Relaxed structures from a DFT study of CNH2 adsorbed on Si-terminated C54-TiSi2(111)

They can include metastable forms and reference structures, such as a clean host or a free molecule. Learned potentials proposed many of the starting structures, and made any amorphous part.

A slab (CH2NSi48Ti24), relaxed in rev-vdW-DF2 with the first 30 atoms held:
76
Lattice="11.8869 0 0 -3.2621 11.4608 0 0 0 22.5" pbc="T T F"
Si 0.07 2.651 6
Si 6.014 2.651 6
Si 2.945 6.471 6
Si 8.889 6.471 6
Si -0.123 10.292 6
Si 5.82 10.292 6
Si 3.042 1.896 6.934
Si 8.986 1.896 6.934
Si -0.026 5.716 6.934
Si 5.917 5.716 6.934
Si 2.849 9.536 6.934
Si 8.792 9.536 6.934
Ti 5.072 0.384 7.256
Ti 11.016 0.384 7.256
Ti 2.004 4.204 7.256
Ti 7.947 4.204 7.256
Ti -1.065 8.024 7.256
Ti 4.879 8.024 7.256
Ti -0.968 3.448 8.19
Ti 4.975 3.448 8.19
Ti 1.907 7.269 8.19
Ti 7.85 7.269 8.19
Ti -1.162 11.089 8.19
Ti 4.782 11.089 8.19
Si 1.062 1.936 8.512
Si 7.005 1.936 8.512
Si 3.937 5.757 8.512
Si 9.88 5.757 8.512
Si 0.868 9.577 8.512
Si 6.812 9.577 8.512
Si 9.938 1.208 9.447
Si 4.017 1.214 9.464
Si 0.925 5.034 9.453
Si 6.875 5.021 9.46
Si 3.816 8.844 9.453
Si -2.138 8.852 9.452
Si 2.936 3.458 9.745
Si 8.868 3.453 9.731
Si -0.152 7.282 9.722
Si 5.791 7.261 9.728
Si 2.727 11.076 9.731
Si 8.68 11.105 9.75
Si 5.898 2.691 10.542
Si 2.832 6.504 10.538
Si 8.756 6.537 10.531
Si 5.68 10.327 10.539
Si -0.066 2.755 10.574
Si -0.235 10.354 10.571
Ti 7.944 1.185 11.147
Ti -1.109 5.043 11.069
Ti 4.876 4.993 11.142
Ti 1.812 8.802 11.092
Ti 7.724 8.824 11.109
Ti 1.981 1.178 11.214
Ti 10.868 0.449 11.915
Ti 4.936 0.45 11.895
Ti 1.842 4.242 11.895
Ti 7.851 4.255 11.903
Ti -1.168 8.096 11.912
Ti 4.739 8.074 11.896
Si 0.743 6.53 12.239
Si 6.712 6.56 12.248
Si -2.285 10.323 12.237
Si 3.815 2.748 12.304
Si 9.892 2.772 12.258
Si 3.603 10.369 12.272
Si 6.16 2.619 12.896
Si 3.077 6.407 12.896
Si 9.058 6.424 12.886
Si 0.181 10.128 12.925
Si 5.945 10.242 12.902
C 0.829 0.551 13.02
Si 0.38 2.457 13.075
N 1.06 1.023 14.393
H 2.045 1.015 14.691
H 0.438 0.629 15.106

A slab (CH2NSi48Ti24), relaxed in rev-vdW-DF2 with the first 30 atoms held:
76
Lattice="11.8869 0 0 -3.2621 11.4608 0 0 0 22.5" pbc="T T F"
Si 0.07 2.651 6
Si 6.014 2.651 6
Si 2.945 6.471 6
Si 8.889 6.471 6
Si -0.123 10.292 6
Si 5.82 10.292 6
Si 3.042 1.896 6.934
Si 8.986 1.896 6.934
Si -0.026 5.716 6.934
Si 5.917 5.716 6.934
Si 2.849 9.536 6.934
Si 8.792 9.536 6.934
Ti 5.072 0.384 7.256
Ti 11.016 0.384 7.256
Ti 2.004 4.204 7.256
Ti 7.947 4.204 7.256
Ti -1.065 8.024 7.256
Ti 4.879 8.024 7.256
Ti -0.968 3.448 8.19
Ti 4.975 3.448 8.19
Ti 1.907 7.269 8.19
Ti 7.85 7.269 8.19
Ti -1.162 11.089 8.19
Ti 4.782 11.089 8.19
Si 1.062 1.936 8.512
Si 7.005 1.936 8.512
Si 3.937 5.757 8.512
Si 9.88 5.757 8.512
Si 0.868 9.577 8.512
Si 6.812 9.577 8.512
Si 9.934 1.216 9.449
Si 3.812 8.844 9.447
Si 3.99 1.199 9.458
Si 0.928 5.029 9.464
Si 6.869 5.03 9.456
Si -2.15 8.858 9.463
Si 2.924 3.444 9.738
Si 8.862 3.448 9.72
Si 5.794 7.274 9.726
Si 2.719 11.074 9.702
Si 8.655 11.101 9.714
Si -0.153 7.268 9.755
Si -0.051 2.697 10.541
Si 5.892 2.702 10.531
Si 2.837 6.514 10.537
Si 8.767 6.537 10.492
Si 5.704 10.352 10.538
Si -0.269 10.324 10.613
Ti 1.986 1.171 11.129
Ti 7.931 1.183 11.109
Ti -1.079 5 11.128
Ti 4.86 4.99 11.133
Ti 1.828 8.806 11.099
Ti 7.723 8.816 11.106
Ti 4.996 0.476 11.86
Ti 10.853 0.452 11.872
Ti 7.79 4.242 11.887
Ti 1.873 4.258 11.902
Ti 4.741 8.089 11.889
Ti -1.201 8.106 12.033
Si 9.755 2.743 12.248
Si 0.759 6.568 12.249
Si 6.673 6.562 12.239
Si 3.646 10.379 12.23
Si 3.794 2.718 12.273
Si -2.401 10.408 12.381
Si 9.005 6.323 12.804
Si 0.208 2.598 12.9
Si 6.139 2.614 12.893
Si 3.091 6.414 12.9
Si 5.98 10.222 12.896
Si 0.372 10.314 13.002
C -1.229 9.677 13.616
N -1.374 8.469 14.31
H -2.285 8.294 14.741
H -0.599 8.17 14.905

A slab (CH2NSi48Ti24), relaxed in rev-vdW-DF2 with the first 30 atoms held:
76
Lattice="11.8869 0 0 -3.2621 11.4608 0 0 0 22.5" pbc="T T F"
Si 0.07 2.651 6
Si 6.014 2.651 6
Si 2.945 6.471 6
Si 8.889 6.471 6
Si -0.123 10.292 6
Si 5.82 10.292 6
Si 3.042 1.896 6.934
Si 8.986 1.896 6.934
Si -0.026 5.716 6.934
Si 5.917 5.716 6.934
Si 2.849 9.536 6.934
Si 8.792 9.536 6.934
Ti 5.072 0.384 7.256
Ti 11.016 0.384 7.256
Ti 2.004 4.204 7.256
Ti 7.947 4.204 7.256
Ti -1.065 8.024 7.256
Ti 4.879 8.024 7.256
Ti -0.968 3.448 8.19
Ti 4.975 3.448 8.19
Ti 1.907 7.269 8.19
Ti 7.85 7.269 8.19
Ti -1.162 11.089 8.19
Ti 4.782 11.089 8.19
Si 1.062 1.936 8.512
Si 7.005 1.936 8.512
Si 3.937 5.757 8.512
Si 9.88 5.757 8.512
Si 0.868 9.577 8.512
Si 6.812 9.577 8.512
Si 9.938 1.208 9.447
Si 4.017 1.214 9.464
Si 0.925 5.034 9.453
Si 6.875 5.022 9.46
Si 3.815 8.844 9.453
Si -2.138 8.851 9.452
Si 2.936 3.458 9.745
Si 8.867 3.453 9.73
Si -0.152 7.282 9.722
Si 5.791 7.261 9.728
Si 2.727 11.076 9.731
Si 8.68 11.105 9.751
Si 5.899 2.691 10.542
Si 2.832 6.504 10.538
Si 8.756 6.537 10.531
Si 5.68 10.327 10.539
Si -0.066 2.754 10.574
Si -0.235 10.353 10.57
Ti 7.945 1.185 11.147
Ti -1.11 5.042 11.068
Ti 4.876 4.993 11.142
Ti 1.812 8.802 11.092
Ti 7.723 8.824 11.109
Ti 1.981 1.178 11.215
Ti 10.867 0.448 11.915
Ti 4.936 0.45 11.896
Ti 1.841 4.242 11.895
Ti 7.851 4.255 11.903
Ti -1.168 8.095 11.912
Ti 4.739 8.073 11.896
Si 0.742 6.529 12.239
Si 6.713 6.561 12.248
Si -2.285 10.322 12.237
Si 3.815 2.748 12.303
Si 9.892 2.772 12.258
Si 3.602 10.368 12.271
Si 6.16 2.618 12.896
Si 3.076 6.407 12.896
Si 9.059 6.421 12.886
Si 0.181 10.127 12.925
Si 5.945 10.242 12.902
C 0.828 0.549 13.02
Si 0.382 2.455 13.076
N 1.056 1.021 14.394
H 2.04 1.016 14.692
H 0.431 0.629 15.106

A slab (CH2NSi48Ti24), relaxed in rev-vdW-DF2 with the first 30 atoms held:
76
Lattice="11.8869 0 0 -3.2621 11.4608 0 0 0 22.5" pbc="T T F"
Si 0.07 2.651 6
Si 6.014 2.651 6
Si 2.945 6.471 6
Si 8.889 6.471 6
Si -0.123 10.292 6
Si 5.82 10.292 6
Si 3.042 1.896 6.934
Si 8.986 1.896 6.934
Si -0.026 5.716 6.934
Si 5.917 5.716 6.934
Si 2.849 9.536 6.934
Si 8.792 9.536 6.934
Ti 5.072 0.384 7.256
Ti 11.016 0.384 7.256
Ti 2.004 4.204 7.256
Ti 7.947 4.204 7.256
Ti -1.065 8.024 7.256
Ti 4.879 8.024 7.256
Ti -0.968 3.448 8.19
Ti 4.975 3.448 8.19
Ti 1.907 7.269 8.19
Ti 7.85 7.269 8.19
Ti -1.162 11.089 8.19
Ti 4.782 11.089 8.19
Si 1.062 1.936 8.512
Si 7.005 1.936 8.512
Si 3.937 5.757 8.512
Si 9.88 5.757 8.512
Si 0.868 9.577 8.512
Si 6.812 9.577 8.512
Si 9.924 1.229 9.436
Si 3.998 1.213 9.453
Si 0.928 5.029 9.455
Si 6.864 5.032 9.452
Si -2.134 8.845 9.458
Si 3.802 8.849 9.454
Si 2.919 3.451 9.732
Si 8.857 3.464 9.734
Si -0.146 7.271 9.727
Si 5.784 7.267 9.725
Si 2.732 11.097 9.737
Si 8.657 11.095 9.758
Si -0.055 2.694 10.538
Si 5.892 2.697 10.539
Si 2.825 6.515 10.537
Si 8.763 6.515 10.536
Si -0.213 10.356 10.528
Si 5.716 10.356 10.533
Ti 2.007 1.182 11.124
Ti 7.934 1.189 11.139
Ti -1.083 5.009 11.118
Ti 4.864 5.001 11.123
Ti 1.8 8.816 11.121
Ti 7.737 8.812 11.097
Ti 4.916 0.459 11.889
Ti 1.866 4.266 11.894
Ti 7.781 4.279 11.888
Ti -1.194 8.071 11.899
Ti 4.732 8.098 11.894
Ti 10.846 0.485 11.962
Si 0.744 6.551 12.249
Si 3.797 2.75 12.278
Si 9.719 2.777 12.277
Si 6.679 6.578 12.252
Si -2.333 10.32 12.309
Si 3.584 10.392 12.266
Si 6.129 2.622 12.899
Si 0.138 2.699 12.899
Si 3.078 6.434 12.897
Si 9.016 6.437 12.894
Si 0.067 10.184 12.88
Si 5.906 10.258 12.891
C 0.161 0.005 13.572
N 0.502 0.13 14.848
H -1.985 11.071 15.265
H 0.042 0.813 15.452

A slab (CH2NSi48Ti24), relaxed in rev-vdW-DF2 with the first 30 atoms held:
76
Lattice="11.8869 0 0 -3.2621 11.4608 0 0 0 22.5" pbc="T T F"
Si 0.07 2.651 6
Si 6.014 2.651 6
Si 2.945 6.471 6
Si 8.889 6.471 6
Si -0.123 10.292 6
Si 5.82 10.292 6
Si 3.042 1.896 6.934
Si 8.986 1.896 6.934
Si -0.026 5.716 6.934
Si 5.917 5.716 6.934
Si 2.849 9.536 6.934
Si 8.792 9.536 6.934
Ti 5.072 0.384 7.256
Ti 11.016 0.384 7.256
Ti 2.004 4.204 7.256
Ti 7.947 4.204 7.256
Ti -1.065 8.024 7.256
Ti 4.879 8.024 7.256
Ti -0.968 3.448 8.19
Ti 4.975 3.448 8.19
Ti 1.907 7.269 8.19
Ti 7.85 7.269 8.19
Ti -1.162 11.089 8.19
Ti 4.782 11.089 8.19
Si 1.062 1.936 8.512
Si 7.005 1.936 8.512
Si 3.937 5.757 8.512
Si 9.88 5.757 8.512
Si 0.868 9.577 8.512
Si 6.812 9.577 8.512
Si 9.929 1.217 9.439
Si 4.009 1.209 9.451
Si 0.927 5.028 9.461
Si 6.869 5.034 9.455
Si 3.802 8.844 9.456
Si -2.143 8.852 9.456
Si 2.916 3.442 9.725
Si 8.856 3.461 9.707
Si -0.148 7.271 9.732
Si 5.798 7.271 9.731
Si 2.726 11.086 9.725
Si 8.671 11.103 9.73
Si 5.889 2.706 10.54
Si 2.827 6.522 10.537
Si 8.766 6.525 10.541
Si -0.232 10.335 10.539
Si 5.687 10.335 10.532
Si -0.056 2.701 10.642
Ti 2.019 1.176 11.109
Ti 7.907 1.17 11.083
Ti -1.087 5.005 11.111
Ti 4.863 5 11.121
Ti 1.8 8.816 11.127
Ti 7.741 8.823 11.131
Ti 4.941 0.443 11.889
Ti 1.895 4.264 11.894
Ti 7.818 4.26 11.886
Ti -1.2 8.084 11.901
Ti 4.73 8.076 11.896
Ti 10.874 0.466 11.959
Si 9.767 2.744 12.198
Si -2.307 10.382 12.227
Si 3.841 2.739 12.257
Si 0.742 6.551 12.261
Si 6.691 6.561 12.253
Si 3.625 10.383 12.262
Si 6.19 2.572 12.893
Si 3.082 6.418 12.897
Si 9.028 6.425 12.9
Si 5.963 10.204 12.879
Si 0.013 10.254 12.903
Si 0.48 2.597 13.046
C 10.915 1.617 13.685
N 10.454 1.631 14.966
H 9.654 1.047 15.205
H 10.649 2.4 15.603
